Relaxed point defects in ScCo2Si2 (I4/mmm)

Each is one defect in a periodic cell, named by the atoms that it adds and removes. Nearby atoms may have rearranged, and its site needn't be the most stable one. Unless it was free, the lattice is the bulk crystal's, which may come from another functional.

One interstitial H atom (Co4HSc2Si4), relaxed in r2SCAN with the lattice free:
11
Lattice="3.7508 3.7751 0 -1.8762 1.8884 -4.7893 -7.5048 7.5534 -9.5786" pbc="T T T"
Si -5.675 9.487 -10.831
H -5.669 7.594 -8.822
Si -1.912 9.42 -8.438
Co -3.792 5.706 -7.229
Co -1.917 7.594 -7.209
Si -3.786 3.814 -6.041
Sc -1.879 5.701 -4.886
Si -0.046 3.879 -3.649
Co -0.04 1.929 -2.487
Co 1.835 3.817 -2.456
Sc 3.674 3.822 -0.097
